Relaxed point defects in MgHg2Cd2Se5 (I-4m2)

Each is one defect in a periodic cell, named by the atoms that it adds and removes. Nearby atoms may have rearranged, and its site needn't be the most stable one. Unless it was free, the lattice is the bulk crystal's, which may come from another functional.

Mg in place of one Se atom (Cd10Hg10Mg6Se24, charge -4), relaxed in r2SCAN+rVV10:
50
Lattice="8.6145 4.3072 0 4.3072 -8.6145 0 2.1536 2.1536 -15.1669" pbc="T T T"
Mg 10.755 6.433 -15.13
Se 10.685 -4.386 -13.901
Se 10.755 0.014 -13.876
Se 6.457 -4.324 -13.777
Se 6.425 -0.061 -13.752
Se 10.813 4.27 -13.761
Cd 8.529 4.253 -12.366
Cd 8.628 0.007 -12.257
Cd 8.631 -4.444 -12.187
Cd 12.853 -0.037 -12.243
Cd 4.314 -0.006 -12.065
Se 12.995 -2.26 -10.9
Se 8.844 -2.176 -10.896
Se 8.42 2.157 -10.788
Se 4.282 -2.255 -10.66
Se 4.169 2.124 -10.6
Hg 10.977 -2.168 -9.182
Hg 10.518 2.255 -9.173
Hg 6.309 2.292 -8.963
Hg 7.125 -2.669 -8.777
Hg 6.211 -5.744 -8.659
Mg 4.614 -3.537 -8.296
Se 6.478 0.003 -7.679
Se 2.313 0.122 -7.724
Se 10.816 0.037 -7.631
Se 10.688 -4.171 -7.454
Hg 7.932 -4.214 -6.491
Hg 8.738 4.278 -6.296
Hg 4.379 0.037 -5.981
Hg 8.496 -0.049 -5.99
Hg 5.155 -4.706 -5.878
Se 4.288 -2.182 -4.48
Se 8.646 2.171 -4.496
Se 4.357 2.275 -4.489
Se 8.671 -2.203 -4.43
Se 4.337 -6.79 -4.247
Cd 2.183 -2.119 -2.99
Cd 6.462 -2.108 -3.033
Cd 6.468 2.161 -2.999
Cd 6.588 -6.54 -2.932
Cd 10.757 -2.157 -2.892
Se 6.447 -4.299 -1.432
Se 6.478 0.001 -1.39
Se 10.802 0.031 -1.383
Se 10.754 -4.352 -1.328
Se 2.15 -0.051 -1.32
Mg 4.333 -4.344 -0.004
Mg 8.568 -4.335 -0.023
Mg 4.326 -0.105 -0.024
Mg 8.642 0.023 -0.042

Mg in place of one Se atom (Cd10Hg10Mg6Se24, charge +1, atomic moments summing to 0.5 μB), relaxed in r2SCAN+rVV10:
50
Lattice="8.6145 4.3072 0 4.3072 -8.6145 0 2.1536 2.1536 -15.1669" pbc="T T T"
Mg 10.76 2.191 -15.16
Mg 6.484 2.2 -15.139
Se 6.527 -4.27 -13.807
Se 6.53 0.026 -13.763
Se 10.722 0.024 -13.765
Se 10.739 -4.235 -13.748
Se 10.792 4.344 -13.732
Cd 12.942 0.204 -12.413
Cd 4.373 0.022 -12.269
Cd 8.595 4.316 -12.29
Cd 8.608 -4.106 -12.164
Cd 8.631 -0.103 -12.121
Se 4.458 2.219 -10.756
Se 12.894 -2.004 -10.697
Se 8.577 2.191 -10.739
Se 4.51 -2.123 -10.621
Se 8.266 -2.14 -10.49
Hg 2.292 1.765 -9.457
Hg 10.767 2.39 -9.343
Hg 10.496 -2.322 -9.234
Mg 4.29 -4.216 -9.149
Hg 6.533 1.965 -8.987
Hg 6.643 -3.73 -7.907
Se 6.564 -0.387 -7.828
Se 10.795 0.037 -7.709
Se 10.79 -4.38 -7.618
Se 2.234 0.047 -7.533
Hg 4.608 0.15 -6.203
Hg 8.585 4.379 -6.087
Hg 8.573 -4.244 -5.991
Hg 8.247 0.149 -5.954
Hg 3.917 -4.19 -5.725
Se 4.379 -6.427 -4.477
Se 4.385 -1.99 -4.478
Se 8.707 -2.023 -4.451
Se 4.377 2.155 -4.501
Se 8.701 2.237 -4.476
Cd 6.554 -6.448 -2.941
Cd 2.24 -2.121 -2.91
Cd 6.556 -2.115 -2.927
Cd 10.834 -2.099 -2.9
Cd 6.52 2.194 -2.946
Se 6.504 -4.283 -1.431
Se 10.806 -4.273 -1.402
Se 2.186 0.033 -1.388
Se 6.468 0.052 -1.394
Se 10.79 0.051 -1.362
Mg 4.339 -8.591 -0.004
Mg 4.361 -4.26 -0.023
Mg 8.646 -4.265 -0.023

Mg in place of one Se atom (Cd10Hg10Mg6Se24, charge +3, atomic moments summing to 0.6 μB), relaxed in r2SCAN+rVV10:
50
Lattice="8.6145 4.3072 0 4.3072 -8.6145 0 2.1536 2.1536 -15.1669" pbc="T T T"
Mg 6.545 2.123 -15.141
Se 6.565 -4.298 -13.854
Se 10.83 0.005 -13.889
Se 10.827 -4.302 -13.815
Se 6.587 -0.037 -13.747
Se 10.783 4.322 -13.738
Cd 13.006 -0.024 -12.495
Cd 4.382 0.076 -12.399
Cd 8.682 -4.341 -12.34
Cd 8.775 0.044 -12.298
Cd 8.611 4.295 -12.295
Se 8.894 -2.169 -10.816
Se 4.442 2.151 -10.768
Se 4.154 -2.205 -10.731
Se 12.773 -2.058 -10.663
Se 8.631 2.176 -10.737
Hg 6.567 -1.842 -9.853
Hg 2.207 1.72 -9.645
Mg 12.53 0.041 -9.318
Hg 6.55 2.061 -9.109
Hg 10.424 2.353 -8.854
Hg 10.39 -2.174 -8.622
Se 6.574 -0.21 -7.74
Se 10.469 -4.485 -7.5
Se 2.038 0.258 -7.496
Se 10.986 0.111 -7.38
Hg 4.387 0.004 -6.351
Hg 8.355 4.27 -6.105
Hg 8.387 0.107 -5.9
Hg 8.925 -4.387 -5.263
Hg 4.132 -4.303 -5.144
Se 8.695 2.221 -4.451
Se 8.706 -2.03 -4.375
Se 4.396 -1.904 -4.442
Se 4.361 1.869 -4.403
Se 4.359 -6.67 -4.348
Cd 2.229 -2.076 -2.899
Cd 6.528 -2.119 -2.856
Cd 6.549 2.096 -2.889
Cd 6.548 -6.547 -2.832
Cd 10.836 -2.138 -2.767
Se 6.508 -4.325 -1.457
Se 10.797 -4.355 -1.393
Se 10.845 0.076 -1.389
Se 2.209 -0.033 -1.284
Se 6.536 0.002 -1.335
Mg 8.637 -4.326 -0.059
Mg 4.391 -4.284 -0.047
Mg 0.015 -0.023 -0.016
Mg 8.698 0.048 -0.018

Mg in place of one Se atom (Cd10Hg10Mg6Se24, charge -1, atomic moments summing to 0.6 μB), relaxed in r2SCAN+rVV10:
50
Lattice="8.6145 4.3072 0 4.3072 -8.6145 0 2.1536 2.1536 -15.1669" pbc="T T T"
Mg 10.781 2.17 -15.154
Se 6.5 -4.309 -13.754
Se 10.791 -4.307 -13.775
Se 6.469 -0.018 -13.751
Se 10.704 -0.035 -13.848
Se 10.726 4.327 -13.746
Cd 12.863 -0.075 -12.356
Cd 8.671 -4.332 -12.171
Cd 4.291 0.01 -12.234
Cd 8.625 0.051 -12.191
Cd 8.593 4.367 -12.161
Se 4.12 -2.22 -10.773
Se 8.646 -2.123 -10.705
Se 4.286 2.118 -10.682
Se 8.593 2.2 -10.659
Se 12.958 -2.077 -10.561
Mg 4.318 -4.226 -9.089
Hg 6.427 2.111 -9.086
Hg 6.558 -2.677 -9.03
Hg 10.653 -2.177 -8.973
Hg 10.613 2.288 -8.895
Hg 6.882 -5.513 -8.704
Se 6.451 -0.213 -7.724
Se 2.162 0.33 -7.714
Se 10.586 -4.375 -7.47
Se 11.029 0.041 -7.433
Hg 8.171 -4.533 -6.165
Hg 4.259 -0.038 -6.106
Hg 8.648 4.38 -6.15
Hg 5.469 -4.279 -5.863
Hg 8.322 -0.039 -5.909
Se 4.303 -6.448 -4.501
Se 8.664 -2.254 -4.533
Se 4.329 -2.165 -4.499
Se 8.671 2.18 -4.541
Se 4.377 2.029 -4.396
Cd 6.453 -6.573 -2.983
Cd 2.201 -2.205 -2.975
Cd 6.506 -2.13 -2.994
Cd 10.785 -2.146 -2.975
Cd 6.547 2.148 -2.947
Se 6.45 -4.346 -1.472
Se 10.785 -4.305 -1.403
Se 2.165 -0.069 -1.37
Se 6.496 -0.012 -1.387
Se 10.778 -0.014 -1.374
Mg 8.588 -4.346 -0.073
Mg 4.313 -8.605 0.001
Mg 4.342 -4.319 -0.012
Mg 4.334 -0.017 0

Mg in place of one Se atom (Cd10Hg10Mg6Se24, charge -3, atomic moments summing to 0.6 μB), relaxed in r2SCAN+rVV10:
50
Lattice="8.6145 4.3072 0 4.3072 -8.6145 0 2.1536 2.1536 -15.1669" pbc="T T T"
Mg 6.502 -2.182 -15.153
Mg 10.779 6.42 -15.147
Se 10.683 -4.389 -13.881
Se 10.76 0.023 -13.876
Se 6.46 -4.336 -13.781
Se 6.41 -0.047 -13.73
Se 10.814 4.267 -13.749
Cd 8.536 4.255 -12.356
Cd 8.632 0.034 -12.27
Cd 8.625 -4.436 -12.179
Cd 12.864 -0.027 -12.242
Cd 4.3 0.014 -12.045
Se 8.819 -2.156 -10.897
Se 12.946 -2.247 -10.882
Se 8.394 2.165 -10.763
Se 4.293 -2.244 -10.631
Se 4.085 2.146 -10.566
Hg 10.919 -2.119 -9.161
Hg 10.504 2.25 -9.2
Hg 6.24 2.27 -8.979
Hg 6.09 -5.79 -8.651
Hg 7.241 -2.812 -8.74
Mg 4.629 -3.513 -8.324
Se 6.476 -0.059 -7.74
Se 2.272 0.124 -7.726
Se 10.865 0.076 -7.593
Se 10.662 -4.185 -7.469
Hg 8.021 -4.049 -6.291
Hg 8.71 4.259 -6.28
Hg 4.386 0.011 -6.019
Hg 8.441 0.021 -6.022
Hg 5.34 -4.787 -5.875
Se 4.329 -2.251 -4.581
Se 4.352 2.238 -4.533
Se 8.646 2.182 -4.492
Se 8.694 -2.073 -4.382
Se 4.313 -6.758 -4.296
Cd 2.236 -2.158 -3.051
Cd 6.569 -6.55 -2.956
Cd 6.44 -2.125 -3.033
Cd 6.453 2.147 -3.01
Cd 10.789 -2.163 -2.837
Se 6.454 -4.314 -1.447
Se 2.163 -0.081 -1.376
Se 6.465 -0.005 -1.406
Se 10.823 0.048 -1.383
Se 10.758 -4.375 -1.334
Mg 8.643 0.03 -0.059
Mg 8.57 -4.337 -0.015
Mg 4.315 -0.101 -0.027

Hg in place of one Se atom (Cd10Hg11Mg5Se24, charge -2), loosely relaxed in r2SCAN+rVV10:
50
Lattice="8.6145 4.3072 0 4.3072 -8.6145 0 2.1536 2.1536 -15.1669" pbc="T T T"
Mg 10.774 2.12 -15.141
Se 6.517 -0.044 -13.876
Se 10.625 4.331 -13.868
Se 10.757 -4.31 -13.805
Se 10.779 -0.043 -13.77
Se 6.408 -4.278 -13.731
Cd 4.247 0.081 -12.512
Cd 8.599 -4.284 -12.233
Cd 8.61 -0.015 -12.243
Cd 8.547 4.325 -12.169
Cd 12.885 -0.09 -12.108
Se 4.119 -2.017 -10.935
Se 4.574 2.099 -10.904
Se 8.696 -2.142 -10.673
Se 8.691 2.12 -10.696
Se 13.084 -2.218 -10.594
Hg 6.378 -1.637 -9.537
Hg 6.606 2.305 -9.064
Hg 10.965 -2.204 -9.004
Hg 10.797 2.064 -8.944
Hg 7.237 -6.068 -8.786
Hg 5.326 -3.986 -8.395
Se 2.076 0.062 -7.66
Se 10.458 -4.304 -7.452
Se 6.421 0.048 -7.544
Se 10.963 -0.06 -7.414
Hg 7.754 -4.68 -6.37
Hg 8.476 4.279 -6.161
Hg 8.713 -0.211 -6.042
Hg 4.146 -0.012 -6.006
Hg 5.167 -4.247 -5.535
Se 8.539 -2.391 -4.584
Se 8.579 2.08 -4.549
Se 4.246 -6.604 -4.39
Se 4.337 2.108 -4.396
Se 4.192 -2.041 -4.286
Cd 6.459 -6.586 -2.963
Cd 10.624 -2.181 -3.027
Cd 6.485 -2.124 -2.984
Cd 1.992 -2.147 -2.885
Cd 6.501 2.127 -2.941
Se 6.443 -4.351 -1.463
Se 10.718 -4.308 -1.411
Se 6.497 -0.021 -1.372
Se 10.726 -0.05 -1.409
Se 2.103 -0.028 -1.287
Mg 4.301 -4.356 -0.078
Mg 8.57 -4.327 -0.04
Mg 12.833 -4.242 0
Mg 4.327 -0.006 -0.028

Hg in place of one Se atom (Cd10Hg11Mg5Se24, charge -4), loosely relaxed in r2SCAN+rVV10:
50
Lattice="8.6145 4.3072 0 4.3072 -8.6145 0 2.1536 2.1536 -15.1669" pbc="T T T"
Se 10.722 -4.327 -13.868
Se 10.727 4.306 -13.852
Se 6.408 -4.287 -13.8
Se 6.446 -0.027 -13.841
Se 10.776 0.017 -13.821
Cd 8.594 -4.287 -12.257
Cd 4.26 -0.065 -12.273
Cd 8.598 -0.013 -12.277
Cd 8.55 4.336 -12.292
Cd 12.876 0.006 -12.15
Se 4.37 2.13 -10.869
Se 13.05 -2.214 -10.766
Se 8.602 -2.131 -10.8
Se 8.675 2.165 -10.803
Se 4.428 -2.122 -10.717
Hg 10.831 -2.058 -9.275
Hg 6.516 2.371 -9.239
Hg 10.865 2.058 -9.144
Hg 6.972 -6.206 -8.639
Hg 4.943 -4.281 -8.325
Hg 7.016 -2.267 -8.349
Se 10.704 -4.176 -7.606
Se 2.138 -0.107 -7.58
Se 6.254 0.325 -7.571
Se 10.735 -0.043 -7.512
Hg 8.043 -4.317 -6.731
Hg 8.466 -0.092 -6.141
Hg 8.556 4.195 -6.13
Hg 4.197 0.156 -5.85
Hg 5.507 -4.545 -5.512
Se 8.55 -2.258 -4.542
Se 4.203 -2.121 -4.481
Se 8.561 2.073 -4.45
Se 4.302 2.36 -4.397
Se 12.822 -2.439 -4.286
Cd 6.405 -2.137 -3.062
Cd 10.6 -2.174 -2.973
Cd 2.104 -2.117 -2.975
Cd 6.459 -6.53 -2.944
Cd 6.425 2.143 -2.937
Se 6.421 -4.299 -1.426
Se 6.452 -0.038 -1.397
Se 10.745 0.002 -1.423
Se 10.71 -4.317 -1.346
Se 2.124 -0.025 -1.325
Mg 4.283 -4.324 -0.05
Mg 8.551 -4.298 -0.019
Mg 12.869 -4.276 -0.005
Mg 4.305 -0.035 -0.031
Mg 8.607 0 -0.042

Hg in place of one Se atom (Cd10Hg11Mg5Se24, charge -1, atomic moments summing to 0.6 μB), relaxed in r2SCAN+rVV10:
50
Lattice="8.6145 4.3072 0 4.3072 -8.6145 0 2.1536 2.1536 -15.1669" pbc="T T T"
Mg 10.79 2.138 -15.149
Se 6.421 -4.287 -13.766
Se 10.777 -4.302 -13.765
Se 6.465 -0.019 -13.811
Se 10.788 -0.027 -13.77
Se 10.656 4.346 -13.848
Cd 4.218 0.15 -12.402
Cd 8.59 -4.254 -12.251
Cd 8.614 0.007 -12.259
Cd 12.907 -0.08 -12.15
Cd 8.593 4.387 -12.153
Se 4.156 -2.018 -10.921
Se 4.448 2.193 -10.772
Se 8.712 -2.119 -10.684
Se 8.681 2.156 -10.717
Se 13.119 -2.158 -10.55
Hg 6.416 -1.667 -9.519
Hg 6.613 2.314 -9.086
Hg 10.941 -2.157 -9.022
Hg 10.8 2.056 -9.035
Hg 7.078 -6.232 -8.696
Hg 5.23 -3.985 -8.404
Se 2.091 -0.011 -7.595
Se 6.43 0.065 -7.571
Se 10.477 -4.279 -7.484
Se 10.925 -0.022 -7.418
Hg 7.772 -4.664 -6.427
Hg 8.449 4.215 -6.154
Hg 8.67 -0.195 -6.039
Hg 4.218 0.027 -5.992
Hg 4.984 -4.367 -5.567
Se 8.518 -2.431 -4.652
Se 8.589 2.063 -4.534
Se 4.289 -6.647 -4.393
Se 4.306 -2.091 -4.366
Se 4.327 2.145 -4.411
Cd 10.611 -2.204 -3.07
Cd 2.078 -2.188 -2.958
Cd 6.494 -6.573 -2.905
Cd 6.545 -2.14 -2.943
Cd 6.489 2.12 -2.939
Se 10.73 -0.068 -1.454
Se 6.441 -4.345 -1.42
Se 10.726 -4.304 -1.433
Se 6.494 -0.025 -1.366
Se 2.142 -0.077 -1.332
Mg 4.274 -4.324 -0.055
Mg 8.588 -4.325 -0.023
Mg 12.864 -4.257 -0.037
Mg 4.33 -0.002 0.001

Hg in place of one Se atom (Cd10Hg11Mg5Se24, charge -3, atomic moments summing to 0.6 μB), relaxed in r2SCAN+rVV10:
50
Lattice="8.6145 4.3072 0 4.3072 -8.6145 0 2.1536 2.1536 -15.1669" pbc="T T T"
Mg 15.006 -2.122 -15.161
Mg 10.758 2.125 -15.16
Se 10.715 -4.309 -13.852
Se 6.448 -0.029 -13.858
Se 6.393 -4.293 -13.776
Se 10.736 -0.027 -13.784
Se 10.697 4.305 -13.847
Cd 8.58 -4.329 -12.253
Cd 4.248 -0.082 -12.329
Cd 8.535 4.311 -12.27
Cd 8.554 -0.046 -12.241
Cd 12.853 -0.043 -12.145
Se 4.395 2.081 -10.868
Se 4.37 -2.131 -10.753
Se 8.639 2.135 -10.779
Se 8.553 -2.184 -10.738
Se 13.044 -2.241 -10.722
Hg 10.808 -2.155 -9.276
Hg 10.829 2.052 -9.157
Hg 6.498 2.244 -9.187
Hg 7.074 -6.189 -8.645
Hg 6.698 -2.264 -8.638
Hg 4.923 -4.401 -8.319
Se 10.628 -4.25 -7.591
Se 2.105 -0.089 -7.626
Se 10.795 -0.079 -7.56
Se 6.416 0.183 -7.496
Hg 8.037 -4.358 -6.655
Hg 8.537 4.319 -6.12
Hg 8.642 -0.067 -5.99
Hg 4.187 0.096 -5.968
Hg 5.54 -4.161 -5.501
Se 4.268 -6.482 -4.469
Se 8.617 -2.265 -4.512
Se 8.585 2.168 -4.461
Se 4.316 2.286 -4.463
Se 4.208 -2.024 -4.339
Cd 6.462 -6.526 -3.011
Cd 6.485 -2.087 -2.997
Cd 10.724 -2.149 -3
Cd 6.423 2.144 -2.963
Cd 2.06 -2.128 -2.88
Se 6.434 -4.31 -1.457
Se 10.73 -4.298 -1.398
Se 6.463 0.008 -1.369
Se 10.74 -0.019 -1.386
Se 2.099 0.027 -1.332
Mg 4.308 -4.339 -0.052
Mg 8.565 -4.302 -0.052
Mg 4.29 -0.016 -0.032

Cd in place of one Se atom (Cd11Hg10Mg5Se24, charge +4), loosely relaxed in r2SCAN+rVV10:
50
Lattice="8.6145 4.3072 0 4.3072 -8.6145 0 2.1536 2.1536 -15.1669" pbc="T T T"
Mg 2.187 2.165 -15.16
Mg 6.579 2.092 -15.144
Se 10.833 0.005 -13.922
Se 6.615 -4.283 -13.76
Se 10.85 -4.31 -13.836
Se 6.649 -0.054 -13.697
Se 10.786 4.335 -13.726
Cd 12.985 -0.078 -12.5
Cd 4.402 0.167 -12.431
Cd 8.782 -4.274 -12.278
Cd 8.613 4.259 -12.292
Cd 8.86 0.023 -12.249
Se 4.121 -2.155 -10.772
Se 9.05 -2.138 -10.656
Se 12.657 -2.104 -10.659
Se 4.451 2.183 -10.726
Se 8.644 2.159 -10.674
Hg 6.59 -2.083 -10.455
Hg 6.431 -6.82 -9.82
Cd 12.54 0.057 -9.184
Hg 6.523 1.834 -9.092
Hg 10.217 2.457 -8.666
Hg 10.215 -2.101 -8.138
Se 6.635 -0.466 -7.834
Se 10.391 -4.568 -7.507
Se 2.066 0.394 -7.518
Se 10.916 0.211 -7.214
Hg 4.481 0.034 -6.512
Hg 8.327 4.271 -6.25
Hg 8.088 0.305 -5.869
Hg 8.813 -4.397 -5.169
Hg 4.34 -4.301 -4.932
Se 8.715 -1.978 -4.49
Se 4.423 -1.868 -4.498
Se 4.36 1.812 -4.456
Se 4.355 -6.712 -4.393
Se 8.687 2.301 -4.447
Cd 2.281 -2.109 -2.918
Cd 6.575 -2.102 -2.895
Cd 6.517 2.124 -2.882
Cd 6.539 -6.613 -2.845
Cd 10.801 -2.134 -2.825
Se 6.519 -4.343 -1.526
Se 10.821 -4.325 -1.406
Se 6.564 0.009 -1.36
Se 10.886 0.057 -1.406
Se 2.23 -0.076 -1.282
Mg 8.639 -4.331 -0.095
Mg 4.433 -4.297 -0.036
Mg 8.728 0.07 -0.031

Cd in place of one Se atom (Cd11Hg10Mg5Se24, charge -2), loosely relaxed in r2SCAN+rVV10:
50
Lattice="8.6145 4.3072 0 4.3072 -8.6145 0 2.1536 2.1536 -15.1669" pbc="T T T"
Mg 14.991 -2.095 -15.158
Mg 10.784 2.142 -15.137
Se 6.478 -0.027 -13.853
Se 10.824 -4.304 -13.81
Se 10.748 -0.037 -13.799
Se 10.667 4.34 -13.834
Se 6.419 -4.279 -13.747
Cd 4.249 0.034 -12.385
Cd 8.654 -4.335 -12.294
Cd 12.853 -0.06 -12.16
Cd 8.583 0.056 -12.249
Cd 8.607 4.379 -12.134
Se 4.209 -2.08 -10.872
Se 8.729 -2.141 -10.8
Se 4.464 2.12 -10.828
Se 8.624 2.169 -10.693
Se 13.089 -2.139 -10.564
Hg 6.584 -2.408 -9.298
Hg 10.848 -2.267 -9.102
Hg 10.791 2.144 -9.058
Hg 6.517 2.161 -9.026
Hg 6.992 -5.772 -8.892
Cd 4.879 -4.006 -8.021
Se 6.535 -0.125 -7.659
Se 2.18 0.147 -7.743
Se 10.449 -4.333 -7.479
Se 10.885 -0.063 -7.535
Hg 7.715 -4.678 -6.372
Hg 8.55 4.381 -6.381
Hg 4.311 -0.007 -6.156
Hg 8.537 -0.027 -5.868
Hg 5.184 -4.286 -5.277
Se 8.588 -2.357 -4.638
Se 8.628 2.258 -4.555
Se 4.351 2.09 -4.455
Se 4.271 -6.681 -4.368
Se 4.227 -1.966 -4.288
Cd 6.515 -6.621 -2.956
Cd 10.643 -2.182 -3.024
Cd 6.545 -2.098 -2.993
Cd 6.503 2.162 -2.984
Cd 2.041 -2.137 -2.877
Se 6.445 -4.347 -1.489
Se 10.718 -4.306 -1.411
Se 6.52 0.012 -1.397
Se 10.737 -0.044 -1.417
Se 2.122 -0.027 -1.261
Mg 4.313 -4.341 -0.067
Mg 8.562 -4.325 -0.049
Mg 4.358 -0.004 -0.024

Cd in place of one Se atom (Cd11Hg10Mg5Se24, charge -4), relaxed in r2SCAN+rVV10:
50
Lattice="8.6145 4.3072 0 4.3072 -8.6145 0 2.1536 2.1536 -15.1669" pbc="T T T"
Se 10.756 0.021 -13.86
Se 10.669 -4.351 -13.85
Se 6.43 -4.308 -13.788
Se 6.458 -0.031 -13.815
Se 10.755 4.305 -13.836
Cd 8.54 4.301 -12.351
Cd 8.624 -0.008 -12.271
Cd 8.576 -4.357 -12.179
Cd 4.286 -0.026 -12.234
Cd 12.856 -0.008 -12.211
Se 12.918 -2.233 -10.844
Se 8.609 -2.132 -10.796
Se 8.603 2.169 -10.808
Se 4.379 -2.162 -10.747
Se 4.26 2.102 -10.723
Hg 10.799 -2.166 -9.208
Hg 10.763 2.136 -9.193
Hg 6.45 2.366 -9.19
Hg 6.481 -6.139 -8.735
Hg 6.835 -2.218 -8.588
Cd 4.823 -4.051 -8.211
Se 2.298 -0.078 -7.599
Se 10.799 -0.021 -7.588
Se 10.622 -4.214 -7.513
Se 6.52 0.307 -7.52
Hg 7.875 -4.184 -6.826
Hg 8.631 4.237 -6.29
Hg 8.628 -0.098 -5.909
Hg 4.389 0.13 -5.888
Hg 5.411 -4.717 -5.532
Se 8.616 -2.325 -4.485
Se 4.272 -2.156 -4.507
Se 4.333 2.379 -4.475
Se 8.635 2.16 -4.45
Se 12.88 -2.562 -4.204
Cd 2.187 -2.093 -2.982
Cd 6.442 -2.126 -3.047
Cd 6.445 2.169 -2.992
Cd 6.556 -6.54 -2.942
Cd 10.663 -2.165 -2.91
Se 6.433 -4.303 -1.427
Se 6.465 -0.004 -1.413
Se 10.778 0.029 -1.405
Se 10.717 -4.342 -1.32
Se 2.158 -0.028 -1.31
Mg 8.622 0.02 -0.059
Mg 4.31 -4.335 -0.026
Mg 8.549 -4.323 -0.01
Mg 12.89 -4.29 -0.008
Mg 4.332 -0.048 -0.024

Cd in place of one Se atom (Cd11Hg10Mg5Se24, charge +1, atomic moments summing to 0.6 μB), loosely relaxed in r2SCAN+rVV10:
50
Lattice="8.6145 4.3072 0 4.3072 -8.6145 0 2.1536 2.1536 -15.1669" pbc="T T T"
Se 6.444 -4.291 -13.799
Se 10.745 -4.295 -13.784
Se 6.463 0.013 -13.787
Se 10.759 -0.016 -13.794
Se 10.72 4.333 -13.803
Cd 8.58 -4.217 -12.27
Cd 8.618 0.007 -12.257
Cd 12.913 0.03 -12.283
Cd 4.282 0.092 -12.329
Cd 8.579 4.349 -12.258
Se 4.163 -2.075 -10.833
Se 8.569 -2.117 -10.686
Se 12.919 -2.101 -10.689
Se 4.393 2.224 -10.731
Se 8.603 2.183 -10.74
Hg 2.239 1.748 -9.404
Hg 6.274 -2.162 -9.243
Hg 10.736 -2.224 -9.175
Hg 10.728 2.231 -9.158
Hg 6.554 2.168 -9.093
Cd 6.247 -4.366 -7.683
Se 10.735 0.014 -7.67
Se 10.66 -4.304 -7.561
Se 6.503 -0.029 -7.624
Se 2.126 0.012 -7.491
Hg 8.38 -4.51 -6.051
Hg 4.391 0.069 -6.064
Hg 8.616 -0.032 -5.979
Hg 8.46 4.296 -6.02
Hg 3.908 -4.234 -5.798
Se 4.348 -6.454 -4.491
Se 8.642 -2.226 -4.534
Se 8.642 2.152 -4.486
Se 4.354 -2.082 -4.447
Se 4.351 2.063 -4.354
Cd 10.765 -2.146 -2.967
Cd 6.473 -6.458 -2.895
Cd 6.554 -2.161 -2.936
Cd 2.163 -2.13 -2.926
Cd 6.53 2.131 -2.887
Se 6.444 -4.298 -1.4
Se 10.76 -4.288 -1.43
Se 2.138 -0.001 -1.384
Se 6.47 -0.027 -1.385
Se 10.753 0.005 -1.429
Mg 4.282 -4.286 -0.024
Mg 8.61 -4.31 -0.032
Mg 12.894 -4.29 -0.024
Mg 4.306 0.009 -0.014
Mg 8.618 -0.001 0.001

Cd in place of one Se atom (Cd11Hg10Mg5Se24, charge +3, atomic moments summing to 0.5 μB), relaxed in r2SCAN+rVV10:
50
Lattice="8.6145 4.3072 0 4.3072 -8.6145 0 2.1536 2.1536 -15.1669" pbc="T T T"
Mg 6.482 -6.445 -15.13
Mg 6.563 2.063 -15.127
Se 10.861 -4.328 -13.854
Se 10.832 0.008 -13.934
Se 6.5 -4.298 -13.703
Se 6.56 -0.084 -13.697
Se 10.747 4.325 -13.733
Cd 8.75 -4.331 -12.343
Cd 12.873 -0.074 -12.328
Cd 4.322 -0.023 -12.336
Cd 8.802 0.01 -12.306
Cd 8.597 4.376 -12.212
Se 4.403 2.138 -10.769
Se 4.105 -2.207 -10.654
Se 9.014 -2.164 -10.738
Se 8.684 2.153 -10.743
Se 12.556 -2.113 -10.613
Hg 6.578 -2.181 -10.369
Hg 6.4 -6.455 -9.703
Hg 6.561 1.881 -9.213
Hg 10.367 2.257 -8.755
Cd 4.711 -4.305 -8.678
Hg 10.402 -2.147 -8.336
Se 6.564 -0.371 -7.809
Se 1.899 0.307 -7.652
Se 10.371 -4.578 -7.544
Se 10.996 0.131 -7.304
Hg 4.262 0.047 -6.697
Hg 8.219 4.333 -6.161
Hg 8.083 0.465 -5.967
Hg 8.812 -4.357 -5.129
Hg 4.289 -4.263 -4.984
Se 4.437 -1.823 -4.55
Se 8.741 -1.924 -4.545
Se 4.405 1.822 -4.507
Se 4.381 -6.663 -4.357
Se 8.723 2.327 -4.4
Cd 6.613 -2.117 -2.959
Cd 6.635 -6.597 -2.86
Cd 2.355 -2.096 -2.909
Cd 6.527 2.104 -2.87
Cd 10.773 -2.133 -2.827
Se 6.496 -4.331 -1.524
Se 10.811 -4.328 -1.407
Se 6.535 -0.034 -1.373
Se 10.869 0.063 -1.405
Se 2.214 -0.052 -1.278
Mg 8.625 -4.337 -0.09
Mg 4.405 -4.341 -0.014
Mg 8.696 0.072 -0.036

Cd in place of one Se atom (Cd11Hg10Mg5Se24, charge -1, atomic moments summing to 0.6 μB), loosely relaxed in r2SCAN+rVV10:
50
Lattice="8.6145 4.3072 0 4.3072 -8.6145 0 2.1536 2.1536 -15.1669" pbc="T T T"
Mg 10.806 2.168 -15.143
Se 6.435 -4.306 -13.752
Se 10.79 -4.317 -13.824
Se 6.446 -0.021 -13.777
Se 10.736 -0.023 -13.811
Se 10.703 4.346 -13.795
Cd 8.648 -4.327 -12.281
Cd 4.24 0.091 -12.272
Cd 12.85 -0.041 -12.213
Cd 8.595 0.059 -12.24
Cd 8.582 4.385 -12.193
Se 4.193 -2.094 -10.831
Se 8.733 -2.141 -10.777
Se 4.376 2.189 -10.697
Se 8.562 2.198 -10.707
Se 12.972 -2.135 -10.6
Hg 6.594 -2.48 -9.332
Hg 10.697 2.23 -9.099
Hg 6.697 -5.725 -9.008
Hg 10.795 -2.183 -9.014
Hg 6.508 2.166 -8.997
Cd 4.687 -3.938 -8.114
Se 2.151 0.234 -7.75
Se 6.495 -0.177 -7.701
Se 10.496 -4.326 -7.458
Se 10.798 0.04 -7.502
Hg 7.905 -4.607 -6.433
Hg 8.615 4.308 -6.26
Hg 4.287 0.024 -6.155
Hg 8.348 -0.084 -5.809
Hg 5.376 -4.42 -5.379
Se 8.644 -2.356 -4.584
Se 4.354 -2.091 -4.452
Se 4.383 2.076 -4.459
Se 8.652 2.189 -4.537
Se 4.317 -6.655 -4.377
Cd 2.185 -2.198 -2.987
Cd 10.706 -2.154 -2.976
Cd 6.572 -2.124 -2.964
Cd 6.515 2.142 -2.961
Cd 6.559 -6.622 -2.929
Se 6.452 -4.357 -1.466
Se 10.756 -4.314 -1.413
Se 6.526 -0.008 -1.386
Se 10.776 -0.018 -1.404
Se 2.171 -0.1 -1.335
Mg 8.589 -4.323 -0.055
Mg 4.329 -4.328 -0.021
Mg 12.9 -4.278 -0.021
Mg 4.36 -0.036 -0.015
